Relaxed structures from a DFT study of interstitial F in a stack of amorphous HfO2 between W(110) electrodes with 6.2 more O per nm²

They can include metastable forms and reference structures, such as a clean host or a free molecule. Learned potentials proposed many of the starting structures, and made any amorphous part.

A periodic cell (FHf52O118W80), relaxed in r2SCAN:
251
Lattice="10.3903 0 0 -0.9665 10.9352 0 -1.0394 0.0606 28.8357" pbc="T T T"
W 0.13 2.005 0.025
W 7.896 2.54 0.017
W 2.542 4.028 0.05
W 7.694 5.35 0.004
W 7.15 10.795 0.016
W -0.105 4.776 0.313
W 0.867 8.491 2.13
W 5.949 9.84 2.142
W 3.27 10.548 2.119
W 1.579 0.283 2.167
W 9.33 0.961 2.217
W 6.652 1.644 2.211
W 4.003 2.329 2.155
W 1.362 2.987 2.236
W 6.444 4.368 2.212
W 3.778 5.06 2.213
W 8.819 6.473 2.223
W 6.187 7.11 2.164
W 3.542 7.817 2.16
W 8.597 9.158 2.158
W 9.077 3.678 2.274
W 1.128 5.782 2.256
W 5.435 0.635 4.398
W 2.781 1.302 4.425
W 5.201 3.373 4.437
W 2.551 4.051 4.446
W 4.974 6.11 4.436
W 2.322 6.794 4.449
W -0.352 7.473 4.442
W 7.393 8.151 4.433
W 4.716 8.843 4.399
W 2.063 9.515 4.421
W -0.594 10.199 4.43
W 7.141 10.879 4.437
W 0.126 1.994 4.476
W 7.865 2.68 4.466
W -0.119 4.733 4.467
W 7.621 5.418 4.457
W 6.654 1.65 6.622
W 3.962 2.328 6.633
W 0.846 8.5 6.648
W 5.933 9.825 6.621
W 1.567 0.259 6.716
W 9.323 0.954 6.733
W 1.317 3.008 6.701
W 6.4 4.368 6.696
W 3.781 5.047 6.697
W 1.076 5.752 6.665
W 8.833 6.419 6.746
W 6.167 7.099 6.682
W 3.539 7.798 6.657
W 8.581 9.142 6.696
W 3.256 10.512 6.656
W 9.076 3.705 6.765
W 2.276 6.797 8.645
W 5.491 0.636 8.672
W 2.53 4.073 8.84
W 7.101 10.879 8.823
W 2.924 1.353 8.945
W 7.858 2.673 8.91
W 5.287 3.239 8.889
W 7.642 5.439 8.944
W -0.246 7.357 8.915
W 7.358 8.124 8.891
W 4.795 8.73 8.904
W 2.093 9.59 8.942
W -0.505 10.092 8.894
W 0.296 2.024 9.008
W 5.055 6.06 9.045
W 0.042 4.659 9.19
O 3.491 2.902 10.147
O 3.166 5.602 10.153
O 7.911 9.634 10.239
O 5.346 10.356 10.171
O 0.591 0.54 10.386
O 8.078 4.028 10.427
O 8.039 6.886 10.411
O 8.28 1.301 10.467
O 3.335 8.722 10.498
O 5.498 4.408 10.598
O 0.235 3.226 10.736
O 3.092 0.153 10.788
O 0.137 6.276 10.798
F 5.111 6.824 11.095
Hf 1.713 7.635 11.417
Hf 6.659 2.895 11.63
O -0.04 8.684 11.757
Hf 3.831 10.436 11.817
Hf 6.956 10.622 11.879
Hf 4.144 5.099 12.023
Hf 0.49 10.64 12.041
O 6.189 0.997 12.078
Hf 9.038 7.228 12.169
O 5.398 9.288 12.533
O 9.814 0.241 12.559
Hf -0.125 2.47 12.562
O 2.599 6.395 12.7
O 2.287 9.264 12.747
O 1.708 1.583 12.908
O 8.221 2.603 12.9
O 7.868 8.866 12.879
O 5.333 3.589 13.084
O 2.83 3.946 13.144
O 5.142 6.11 13.482
O 0.029 6.568 13.534
O 4.157 0.436 13.693
O 7.79 6.465 13.659
O -0.09 4.097 13.767
Hf 6.138 7.882 13.776
O 0.256 9.948 14.144
Hf 3.226 2.207 14.193
Hf 1.626 5.287 14.171
O 7.71 0.173 14.258
Hf 8.691 10.233 14.549
O -0.405 1.504 14.588
Hf 2.195 9.838 14.746
Hf 8.057 2.213 14.926
O 7.344 4.131 14.963
Hf 5.441 4.77 14.972
Hf 9.105 5.576 14.955
O 4.528 8.721 14.998
O 7.14 8.869 15.304
O 1.916 3.286 15.488
O 3.431 5.518 15.531
O 4.571 2.986 15.636
O 2.348 0.8 15.662
O 2.143 8.037 15.816
O 0.596 5.633 15.915
Hf 5.567 10.288 15.885
O 5.8 6.65 15.97
O -1.098 7.61 15.962
O 6.692 1.401 16.211
Hf 0.588 1.89 16.356
O 9.241 3.013 16.407
O 3.509 10.503 16.41
O 8.822 10.903 16.49
Hf 3.886 7.369 16.645
O 8.23 5.574 16.88
Hf 7.456 7.527 16.969
Hf 2.816 4.271 17.21
Hf 0.613 7.408 17.161
O 0.64 9.551 17.352
Hf 5.463 2.404 17.508
O 6.248 9.303 17.496
Hf 2.966 0.105 17.64
O 4.932 4.466 17.657
O 2.535 6.26 17.744
O 0.878 3.428 17.799
O 3.456 2.127 17.998
Hf 9.244 4.243 18.073
O 7.318 3.264 18.195
O 1.076 0.996 18.292
Hf -1.109 10.231 18.447
O -0.038 5.861 18.465
O 8.726 8.232 18.515
O 4.082 8.437 18.532
O 5.81 0.616 18.628
O 6.554 6.811 18.776
O 8.465 0.117 19.068
O 1.244 7.858 19.143
O 2.555 4.307 19.3
Hf 6.166 4.862 19.346
Hf 5.789 9.799 19.452
O 2.312 10.698 19.558
Hf 7.742 1.936 19.747
Hf 1.473 2.61 19.726
O -0.768 2.705 19.711
O 5.621 2.81 19.785
O 8.155 5.141 19.776
Hf 1.348 5.841 19.935
Hf 2.755 8.593 20.094
Hf 8.158 7.161 20.198
Hf 4.685 1.115 20.414
O -0.605 9.927 20.351
O 6.721 8.603 20.847
O 4.221 9.89 20.862
O 6.868 0.634 20.979
O 3.104 2.253 20.954
O 2.864 6.681 21.009
O -0.336 6.803 21.002
O 0.838 4.136 21.126
O 5.823 5.231 21.228
O 0.851 1.466 21.576
O 7.773 2.955 21.628
O 1.809 9.212 21.842
Hf 0.116 10.278 22.08
Hf -0.59 3.022 22.164
O 7.766 6.891 22.399
O 4.867 1.125 22.481
O 4.143 8.108 22.811
Hf 6.915 1.365 22.947
Hf 2.452 2.301 22.941
Hf 6.991 4.89 22.86
Hf 6.142 8.152 22.913
Hf 3.488 10.05 22.885
O -1.246 4.797 23.027
Hf 3.345 6.182 22.997
Hf -0.531 6.745 22.992
O 2.66 0.245 23.235
O 8.946 1.307 23.188
O -0.895 8.899 23.169
O 5.727 10.154 23.333
O 3.042 4.213 23.437
O 1.436 6.727 23.485
O 5.437 6.154 23.575
O 6.3 3.203 23.69
O 0.621 2.654 23.829
O 3.653 10.17 24.91
O 0.814 0.123 24.956
O 3.033 2.08 24.978
O -0.827 7.023 25.049
O 6.242 8.187 24.989
O 6.8 1.178 25.107
Hf -0.739 1.417 25.101
O 7.272 5.298 25.137
O 3.362 6.368 25.189
O 1.109 8.978 25.171
O 7.845 10.451 25.233
Hf -0.963 9.16 25.279
Hf 1.846 10.976 25.378
O 8.714 3.157 25.463
O 0.971 4.96 25.542
Hf 2.829 4.039 25.63
Hf 5.797 10.139 25.64
O 4.845 4.337 25.724
Hf 1.449 7.018 25.702
Hf 6.534 3.147 25.753
Hf 5.492 6.333 25.798
Hf -1.164 5.078 26.166
O -0.039 1.008 27.338
O 0.082 6.63 27.269
O 4.78 7.628 27.34
O 2.832 0.163 27.379
O 5.275 2.303 27.446
O 2.483 2.989 27.435
O 7.307 4.105 27.387
O 2.137 8.242 27.438
O -0.627 9.108 27.36
O 4.604 10.403 27.409
O 7.022 9.649 27.457
O -0.27 3.78 27.631
W 4.47 0.618 28.746
W 1.738 1.308 28.722
W -1.238 7.478 28.729
W 6.491 8 28.716
W 3.756 8.801 28.705
W 1.097 9.509 28.728
W -1.628 10.316 28.714
W 4.14 3.413 28.827
W 4.132 6.051 28.802
W 1.478 6.724 28.807

A periodic cell (FHf52O118W80), relaxed in r2SCAN:
251
Lattice="10.3903 0 0 -0.9665 10.9352 0 -1.0394 0.0606 28.8357" pbc="T T T"
W 0.128 2.006 0.026
W 7.894 2.542 0.017
W 7.692 5.351 0.004
W 7.148 10.796 0.017
W 2.54 4.03 0.051
W -0.107 4.778 0.314
W 0.865 8.492 2.131
W 5.947 9.842 2.142
W 3.268 10.549 2.12
W 1.577 0.284 2.168
W 9.328 0.962 2.218
W 6.65 1.645 2.212
W 4.001 2.33 2.156
W 1.36 2.989 2.237
W 6.441 4.37 2.212
W 3.776 5.061 2.214
W 8.817 6.475 2.224
W 6.185 7.112 2.164
W 3.541 7.819 2.161
W 8.595 9.159 2.159
W 9.075 3.68 2.275
W 1.126 5.783 2.257
W 5.432 0.637 4.399
W 2.778 1.303 4.427
W 5.199 3.374 4.439
W 2.548 4.053 4.447
W 4.972 6.112 4.437
W -0.354 7.474 4.443
W 7.39 8.152 4.434
W 4.714 8.844 4.4
W 2.061 9.516 4.423
W -0.596 10.201 4.431
W 7.139 10.88 4.438
W 0.123 1.995 4.477
W 7.863 2.682 4.467
W -0.122 4.735 4.469
W 7.619 5.419 4.458
W 2.32 6.795 4.45
W 6.651 1.652 6.623
W 3.959 2.329 6.636
W 5.93 9.826 6.621
W 1.564 0.26 6.718
W 9.321 0.955 6.732
W 1.314 3.009 6.703
W 6.398 4.37 6.698
W 3.779 5.048 6.699
W 1.073 5.754 6.667
W 8.832 6.421 6.747
W 6.165 7.099 6.683
W 3.537 7.798 6.659
W 0.843 8.5 6.651
W 8.579 9.143 6.697
W 3.253 10.513 6.657
W 9.073 3.706 6.766
W 2.274 6.797 8.646
W 5.488 0.638 8.673
W 2.529 4.075 8.841
W 7.1 10.881 8.823
W 2.921 1.353 8.946
W 7.855 2.676 8.914
W 5.286 3.241 8.893
W 7.641 5.439 8.944
W -0.251 7.355 8.921
W 7.356 8.127 8.888
W 4.795 8.73 8.903
W 2.092 9.589 8.943
W -0.506 10.092 8.895
W 0.29 2.026 9.008
W 5.055 6.061 9.052
W 0.044 4.659 9.194
O 3.486 2.9 10.148
O 3.163 5.606 10.16
O 7.914 9.636 10.236
O 5.346 10.356 10.168
O 0.599 0.541 10.385
O 8.069 4.029 10.433
O 8.063 6.895 10.397
O 8.285 1.299 10.463
O 3.339 8.721 10.499
O 5.491 4.399 10.613
O 0.23 3.225 10.738
O 3.098 0.152 10.786
O 0.147 6.268 10.801
F 5.115 6.821 11.103
Hf 1.722 7.633 11.419
Hf 6.652 2.892 11.639
O -0.033 8.681 11.755
Hf 3.836 10.433 11.818
Hf 6.963 10.621 11.878
Hf 4.137 5.093 12.03
Hf 0.495 10.639 12.039
O 6.196 0.992 12.078
Hf 9.047 7.227 12.169
O 5.404 9.284 12.528
O 9.819 0.239 12.556
Hf -0.118 2.472 12.567
O 2.612 6.406 12.713
O 2.29 9.267 12.746
O 1.714 1.579 12.909
O 8.223 2.599 12.899
O 7.873 8.863 12.876
O 5.289 3.55 13.1
O 2.798 3.948 13.121
O 5.162 6.089 13.482
O 0.036 6.571 13.536
O 4.165 0.438 13.691
O 7.797 6.464 13.656
O -0.097 4.099 13.77
Hf 6.142 7.876 13.77
O 0.259 9.947 14.143
Hf 3.245 2.222 14.174
Hf 1.626 5.292 14.172
O 7.715 0.171 14.256
Hf 8.695 10.229 14.547
O -0.401 1.502 14.585
Hf 2.198 9.844 14.746
Hf 8.061 2.211 14.925
O 7.342 4.127 14.957
Hf 5.442 4.77 14.991
Hf 9.106 5.573 14.954
O 4.532 8.718 14.991
O 7.142 8.864 15.299
O 1.923 3.288 15.477
O 3.432 5.518 15.525
O 4.564 2.988 15.65
O 2.359 0.802 15.661
O 2.145 8.039 15.814
O 0.595 5.632 15.917
Hf 5.57 10.285 15.879
O 5.8 6.65 15.974
O -1.095 7.61 15.963
O 6.691 1.399 16.207
Hf 0.599 1.89 16.348
O 9.246 3.012 16.402
O 3.514 10.496 16.411
O 8.826 10.901 16.487
Hf 3.887 7.375 16.646
O 8.23 5.571 16.877
Hf 7.46 7.528 16.968
Hf 2.821 4.269 17.204
Hf 0.616 7.408 17.16
O 0.644 9.551 17.352
Hf 5.467 2.402 17.51
O 6.25 9.302 17.492
Hf 2.969 0.104 17.639
O 4.941 4.469 17.652
O 2.541 6.259 17.739
O 0.886 3.426 17.791
O 3.461 2.126 18.006
Hf 9.25 4.241 18.069
O 7.323 3.262 18.193
O 1.08 0.996 18.287
Hf -1.105 10.232 18.444
O -0.034 5.859 18.463
O 8.729 8.233 18.514
O 4.086 8.437 18.533
O 5.812 0.615 18.628
O 6.558 6.812 18.776
O 8.468 0.116 19.066
O 1.249 7.856 19.142
O 2.558 4.308 19.296
Hf 6.173 4.862 19.344
Hf 5.791 9.798 19.45
O 2.314 10.698 19.558
Hf 7.748 1.936 19.747
Hf 1.479 2.61 19.722
O -0.762 2.705 19.705
O 5.626 2.81 19.783
O 8.161 5.141 19.772
Hf 1.351 5.84 19.934
Hf 2.757 8.593 20.096
Hf 8.16 7.162 20.197
O -0.601 9.929 20.349
Hf 4.687 1.115 20.412
O 6.723 8.604 20.847
O 4.223 9.891 20.861
O 6.871 0.634 20.978
O 3.108 2.255 20.954
O 2.866 6.681 21.01
O -0.333 6.804 21.002
O 0.842 4.135 21.124
O 5.832 5.232 21.226
O 0.854 1.468 21.575
O 7.78 2.954 21.626
O 1.812 9.213 21.843
Hf 0.119 10.28 22.078
Hf -0.585 3.023 22.165
O 7.768 6.894 22.399
O 4.869 1.126 22.48
O 4.145 8.11 22.811
Hf 6.919 1.365 22.946
Hf 2.456 2.302 22.941
Hf 6.994 4.892 22.861
Hf 6.143 8.153 22.913
Hf 3.491 10.052 22.885
O -1.243 4.799 23.027
Hf 3.345 6.184 22.998
Hf -0.529 6.747 22.992
O 2.662 0.246 23.235
O 8.95 1.308 23.189
O -0.893 8.902 23.169
O 5.729 10.155 23.333
O 3.044 4.214 23.438
O 1.437 6.729 23.486
O 5.439 6.155 23.574
O 6.304 3.203 23.689
O 0.624 2.655 23.83
O 3.655 10.171 24.91
O 0.816 0.126 24.958
O 3.036 2.081 24.978
O -0.826 7.025 25.049
O 6.242 8.188 24.989
O 6.801 1.179 25.107
Hf -0.738 1.418 25.102
O 7.273 5.3 25.137
O 3.363 6.37 25.19
O 1.111 8.98 25.172
O 7.846 10.452 25.234
Hf -0.962 9.162 25.279
Hf 1.848 10.978 25.379
O 8.715 3.159 25.463
O 0.971 4.961 25.543
Hf 2.83 4.041 25.631
Hf 5.798 10.14 25.641
O 4.846 4.338 25.723
Hf 1.45 7.019 25.704
Hf 6.535 3.148 25.753
Hf 5.492 6.334 25.8
Hf -1.163 5.08 26.167
O -0.04 1.01 27.339
O 0.081 6.631 27.269
O 4.779 7.63 27.341
O 2.83 0.164 27.379
O 5.273 2.304 27.446
O 2.481 2.99 27.435
O 7.306 4.106 27.387
O 2.136 8.244 27.439
O -0.628 9.11 27.361
O 4.603 10.405 27.409
O 7.021 9.65 27.458
O -0.271 3.782 27.631
W 4.469 0.62 28.746
W 1.736 1.31 28.723
W -1.239 7.48 28.729
W 6.489 8.001 28.716
W 3.755 8.802 28.706
W 1.096 9.511 28.729
W -1.629 10.317 28.715
W 4.138 3.414 28.828
W 4.13 6.052 28.802
W 1.477 6.725 28.808

A periodic cell (FHf52O118W80), relaxed in r2SCAN:
251
Lattice="10.3903 0 0 -0.9665 10.9352 0 -1.0394 0.0606 28.8357" pbc="T T T"
W 0.152 2.008 0.015
W 7.927 2.543 0.012
W 2.569 4.034 0.044
W 7.175 10.797 0.011
W -0.075 4.781 0.311
W 4.032 2.33 2.146
W 0.894 8.492 2.124
W 8.622 9.16 2.15
W 5.975 9.843 2.137
W 3.299 10.549 2.11
W 1.604 0.287 2.157
W 9.356 0.965 2.211
W 6.679 1.648 2.205
W 1.39 2.994 2.233
W 6.471 4.371 2.21
W 3.804 5.063 2.208
W 8.846 6.474 2.222
W 6.215 7.111 2.161
W 3.569 7.819 2.157
W 9.101 3.685 2.265
W 1.155 5.784 2.256
W 5.465 0.638 4.395
W 2.814 1.31 4.41
W 5.232 3.383 4.436
W 2.586 4.055 4.439
W 5.005 6.114 4.436
W 2.356 6.796 4.444
W -0.327 7.481 4.433
W 7.421 8.156 4.432
W 4.749 8.846 4.394
W 2.092 9.52 4.407
W -0.567 10.206 4.42
W 7.172 10.884 4.43
W 0.153 2.007 4.465
W 7.899 2.684 4.467
W -0.084 4.748 4.476
W 7.654 5.421 4.461
W 6.683 1.652 6.612
W 3.993 2.333 6.628
W 3.567 7.806 6.643
W 0.895 8.495 6.626
W 5.965 9.821 6.632
W 3.289 10.523 6.637
W 1.592 0.277 6.676
W 9.343 0.961 6.731
W 1.344 3.02 6.682
W 6.434 4.369 6.7
W 3.801 5.067 6.71
W 1.113 5.764 6.657
W 8.87 6.428 6.748
W 6.205 7.098 6.685
W 8.61 9.148 6.682
W 9.108 3.71 6.773
W 5.521 0.606 8.673
W 2.409 6.866 8.75
W 2.545 4.102 8.835
W -0.463 10.117 8.841
W 7.144 10.896 8.807
W 2.934 1.374 8.902
W 7.874 2.664 8.908
W 5.305 3.211 8.874
W -0.204 7.397 8.859
W 7.371 8.121 8.936
W 4.816 8.714 8.878
W 2.055 9.623 8.881
W 0.339 2.043 9.001
W 7.67 5.445 8.968
W 5.11 6.021 9.04
W 0.078 4.698 9.158
O 3.504 2.896 10.127
O 3.236 5.55 10.135
O 3.094 8.388 10.255
O 7.76 9.618 10.302
O 5.11 10.289 10.252
O 0.545 0.53 10.381
O 8.083 4.007 10.43
O 8.178 1.285 10.505
O 7.837 6.835 10.52
O 5.515 4.401 10.578
O 0.236 3.232 10.729
O 3.115 0.061 10.751
O 0 6.3 10.768
F 5.097 6.821 11.095
Hf 1.56 7.567 11.451
Hf 6.665 2.888 11.609
O -0.138 8.699 11.769
Hf 3.793 10.458 11.91
Hf 6.894 10.619 11.906
Hf 4.163 5.098 12.021
Hf 0.453 10.624 12.02
O 6.124 1.009 12.138
Hf 8.932 7.233 12.169
Hf -0.154 2.451 12.54
O 9.776 0.232 12.56
O 5.329 9.272 12.566
O 2.535 6.324 12.655
O 2.261 9.217 12.739
O 1.688 1.568 12.889
O 8.205 2.596 12.908
O 7.806 8.872 12.918
O 5.418 3.67 13.062
O 2.89 3.923 13.196
O 5.066 6.148 13.507
O -0.006 6.555 13.491
O 4.11 0.415 13.736
O 7.736 6.462 13.693
O -0.088 4.075 13.754
Hf 6.091 7.883 13.819
O 0.226 9.939 14.136
Hf 3.156 2.173 14.243
Hf 1.605 5.252 14.168
O 7.674 0.165 14.278
O -0.428 1.494 14.595
Hf 8.658 10.229 14.554
Hf 2.144 9.801 14.759
Hf 8.034 2.208 14.929
Hf 5.422 4.757 14.949
O 7.331 4.126 14.987
Hf 9.082 5.578 14.954
O 4.497 8.717 15.04
O 7.11 8.873 15.336
O 1.876 3.273 15.509
O 4.56 2.97 15.616
O 3.408 5.498 15.55
O 2.293 0.781 15.679
O 2.114 8.014 15.822
O 0.572 5.634 15.901
Hf 5.541 10.287 15.927
O 5.779 6.641 15.976
O -1.123 7.602 15.952
O 6.676 1.398 16.226
Hf 0.544 1.872 16.38
O 9.213 2.999 16.422
O 3.474 10.507 16.415
O 8.798 10.896 16.503
Hf 3.859 7.342 16.654
O 8.219 5.57 16.886
Hf 7.433 7.517 16.977
Hf 2.794 4.256 17.222
Hf 0.579 7.398 17.168
O 0.618 9.539 17.347
Hf 5.443 2.4 17.512
O 6.241 9.298 17.527
Hf 2.94 0.096 17.649
O 4.906 4.454 17.668
O 0.85 3.419 17.816
O 2.495 6.239 17.761
O 3.434 2.118 17.987
Hf 9.22 4.236 18.082
O 7.295 3.263 18.204
O 1.052 0.983 18.31
O -0.065 5.854 18.472
O 8.724 8.214 18.511
O 4.057 8.412 18.522
Hf -1.127 10.216 18.458
O 5.798 0.609 18.629
O 6.542 6.799 18.784
O 8.458 0.115 19.081
O 1.225 7.853 19.146
O 2.547 4.288 19.309
Hf 6.141 4.856 19.356
Hf 5.789 9.799 19.474
O 2.299 10.686 19.562
Hf 1.454 2.599 19.737
O -0.788 2.698 19.729
Hf 7.723 1.933 19.754
O 5.601 2.798 19.79
O 8.134 5.128 19.791
Hf 1.341 5.83 19.927
Hf 2.742 8.581 20.091
Hf 8.157 7.147 20.201
Hf 4.671 1.102 20.418
O -0.622 9.907 20.361
O 6.722 8.594 20.852
O 4.21 9.876 20.861
O 6.857 0.62 20.981
O 3.092 2.238 20.955
O 2.855 6.671 21.004
O -0.34 6.788 21.005
O 0.829 4.125 21.129
O 5.794 5.215 21.237
O 0.84 1.452 21.578
O 7.753 2.946 21.633
O 1.801 9.196 21.844
Hf 0.108 10.262 22.087
Hf -0.605 3.009 22.163
O 7.759 6.874 22.394
O 4.86 1.111 22.481
O 4.14 8.095 22.808
Hf 2.442 2.289 22.942
Hf 6.981 4.875 22.859
Hf 6.14 8.138 22.914
Hf 3.482 10.034 22.886
Hf 6.906 1.354 22.953
O 9.135 4.782 23.025
Hf 3.342 6.169 22.99
Hf -0.535 6.726 22.994
O 2.658 0.233 23.23
O 8.937 1.3 23.188
O -0.904 8.879 23.169
O 5.721 10.141 23.333
O 3.041 4.199 23.433
O 1.434 6.712 23.482
O 5.434 6.145 23.576
O 6.287 3.191 23.694
O 0.614 2.645 23.828
O 0.809 0.105 24.934
O 3.647 10.156 24.91
O 3.023 2.068 24.976
O 6.252 8.176 24.985
O 6.794 1.166 25.107
Hf -0.736 1.409 25.101
O 7.268 5.286 25.129
O -0.83 7.007 25.052
O 3.361 6.356 25.184
O 1.104 8.965 25.165
O 7.844 10.444 25.226
Hf -0.97 9.145 25.277
Hf 1.839 10.962 25.374
O 8.713 3.148 25.461
O 0.971 4.951 25.541
Hf 2.828 4.031 25.622
Hf 5.801 10.128 25.636
O 4.842 4.327 25.73
Hf 1.451 7.007 25.699
Hf 6.534 3.138 25.753
Hf 5.493 6.323 25.795
Hf -1.169 5.068 26.172
O -0.022 1.012 27.32
O 0.092 6.625 27.272
O 4.797 7.628 27.333
O 2.852 0.163 27.372
O 5.294 2.301 27.448
O 2.506 2.988 27.433
O 7.318 4.104 27.376
O 2.156 8.237 27.429
O -0.61 9.107 27.355
O 4.622 10.402 27.406
O 7.04 9.647 27.451
O -0.25 3.776 27.627
W 4.494 0.619 28.743
W 1.762 1.312 28.716
W -1.218 7.488 28.727
W 6.514 8.002 28.71
W 3.776 8.803 28.698
W 1.123 9.511 28.721
W -1.603 10.321 28.708
W 4.167 3.419 28.825
W 6.684 5.416 28.83
W 4.159 6.056 28.802
W 1.501 6.727 28.803
